Relaxed crystal structures

LiTiSiN3 (Cc), relaxed in r2SCAN:
{"group": "Cc", "cell": {"a": 9.6, "b": 5.584, "c": 4.876, "beta": 89.58}, "sites": [["Li", "4a", 0, 0.3403, 0], ["Si", "4a", 0.1615, 0.8398, 0.0136], ["Ti", "4a", 0.8304, 0.8278, 0.0087], ["N", "4a", 0.1815, 0.8763, 0.367], ["N", "4a", 0.8035, 0.8382, 0.4047], ["N", "4a", 0.0056, 0.2868, 0.435]]}

TiTaN2 (R-3m), relaxed in revTPSS:
{"group": "R-3m", "cell": {"a": 3.044, "c": 15.017}, "sites": [["Ta", "3a", 0, 0, 0], ["Ti", "3b", 0, 0, 0.5], ["N", "6c", 0, 0, 0.2469]]}

SrTiN2 (P4/nmm), relaxed in revTPSS:
{"group": "P4/nmm", "origin": 2, "cell": {"a": 3.889, "c": 7.693}, "sites": [["Sr", "2c", 0.25, 0.25, 0.8365], ["Ti", "2c", 0.25, 0.25, 0.414], ["N", "2c", 0.25, 0.25, 0.1761], ["N", "2b", 0.75, 0.25, 0.5]]}

Sr3ZrTi2N6 (Pmmn), relaxed in r2SCAN:
{"group": "Pmmn", "origin": 2, "cell": {"a": 11.776, "b": 3.944, "c": 7.899}, "sites": [["Sr", "2a", 0.25, 0.25, 0.8347], ["Sr", "4f", 0.5822, 0.25, 0.8503], ["Zr", "2a", 0.25, 0.25, 0.4155], ["Ti", "4f", 0.5794, 0.25, 0.4075], ["N", "2a", 0.25, 0.25, 0.1618], ["N", "4f", 0.5771, 0.25, 0.1764], ["N", "2b", 0.75, 0.25, 0.4765], ["N", "4f", 0.4211, 0.25, 0.5137]]}

Ca3ZrTi2N6 (Pmmn), relaxed in r2SCAN:
{"group": "Pmmn", "origin": 2, "cell": {"a": 11.297, "b": 3.897, "c": 7.751}, "sites": [["Ca", "2a", 0.25, 0.25, 0.8468], ["Ca", "4f", 0.581, 0.25, 0.8623], ["Zr", "2a", 0.25, 0.25, 0.4122], ["Ti", "4f", 0.5785, 0.25, 0.4001], ["N", "2a", 0.25, 0.25, 0.1518], ["N", "4f", 0.5749, 0.25, 0.1633], ["N", "2b", 0.75, 0.25, 0.4786], ["N", "4f", 0.4219, 0.25, 0.5273]]}

Ba3ZrTi2N6 (Pmmn), relaxed in r2SCAN:
{"group": "Pmmn", "origin": 2, "cell": {"a": 12.117, "b": 4.052, "c": 8.165}, "sites": [["Ba", "2a", 0.25, 0.25, 0.8278], ["Ba", "4f", 0.5819, 0.25, 0.8415], ["Zr", "2a", 0.25, 0.25, 0.4196], ["Ti", "4f", 0.5799, 0.25, 0.4166], ["N", "2a", 0.25, 0.25, 0.1751], ["N", "4f", 0.5792, 0.25, 0.1947], ["N", "2b", 0.75, 0.25, 0.4848], ["N", "4f", 0.421, 0.25, 0.5082]]}

Ba6ZrTi4TaN12 (P21/m), relaxed in r2SCAN:
{"group": "P2_1/m", "cell": {"a": 8.098, "b": 12.104, "c": 8.074, "beta": 90.01}, "sites": [["Ba", "2e", 0.8306, 0.25, 0.124], ["Ba", "2e", 0.8357, 0.25, 0.6262], ["Ba", "4f", 0.8367, 0.5794, 0.1244], ["Ba", "4f", 0.8383, 0.5813, 0.6255], ["Zr", "2e", 0.4207, 0.25, 0.125], ["Ta", "2e", 0.4245, 0.25, 0.625], ["Ti", "4f", 0.4206, 0.5804, 0.1259], ["Ti", "4f", 0.4184, 0.5808, 0.6241], ["N", "2e", 0.1747, 0.25, 0.1235], ["N", "2e", 0.1927, 0.25, 0.6261], ["N", "4f", 0.1955, 0.5797, 0.1285], ["N", "4f", 0.1939, 0.5824, 0.6214], ["N", "2e", 0.5065, 0.25, 0.3817], ["N", "2e", 0.5078, 0.25, 0.8682], ["N", "4f", 0.51, 0.4206, 0.1259], ["N", "4f", 0.4963, 0.4167, 0.624]]}

Ba3HfTi2N6 (C2/m), relaxed in r2SCAN:
{"group": "C2/m", "cell": {"a": 17.125, "b": 5.708, "c": 8.152, "beta": 90.08}, "sites": [["Ba", "4i", 0.9149, 0, 0.8375], ["Ba", "4i", 0.2526, 0, 0.8329], ["Ba", "4i", 0.5826, 0, 0.8384], ["Hf", "4i", 0.9149, 0, 0.4183], ["Ti", "4i", 0.2516, 0, 0.4194], ["Ti", "4i", 0.5836, 0, 0.4183], ["N", "4i", 0.914, 0, 0.1754], ["N", "4i", 0.2527, 0, 0.1972], ["N", "4i", 0.5825, 0, 0.1965], ["N", "4h", 0, 0.2577, 0.5], ["N", "8j", 0.1684, 0.2542, 0.4938]]}

Ba3HfTi2N6 (P4/nmm), relaxed in r2SCAN:
{"group": "P4/nmm", "origin": 2, "cell": {"a": 4.029, "c": 24.583}, "sites": [["Ba", "2c", 0.25, 0.25, 0.2693], ["Ba", "2c", 0.25, 0.25, 0.6233], ["Ba", "2c", 0.25, 0.25, 0.945], ["Hf", "2c", 0.25, 0.25, 0.4691], ["Ti", "2c", 0.25, 0.25, 0.1363], ["Ti", "2c", 0.25, 0.25, 0.8125], ["N", "2c", 0.25, 0.25, 0.0627], ["N", "2c", 0.25, 0.25, 0.3881], ["N", "2c", 0.25, 0.25, 0.7389], ["N", "2b", 0.75, 0.25, 0.5], ["N", "4f", 0.75, 0.25, 0.1619]]}

Ba3HfTi2N6 (Cmce), relaxed in r2SCAN:
{"group": "Cmce", "cell": {"a": 18.18, "b": 12.583, "c": 7.784}, "sites": [["Ba", "8f", 0, 0.3225, 0.0724], ["Ba", "16g", 0.3322, 0.3274, 0.0734], ["Hf", "8f", 0, 0.0608, 0.1577], ["Ti", "16g", 0.3307, 0.0649, 0.1398], ["N", "8f", 0, 0.1016, 0.9065], ["N", "16g", 0.3299, 0.0898, 0.899], ["N", "16g", 0.0866, 0.1361, 0.2642], ["N", "8e", 0.25, 0.1336, 0.25]]}
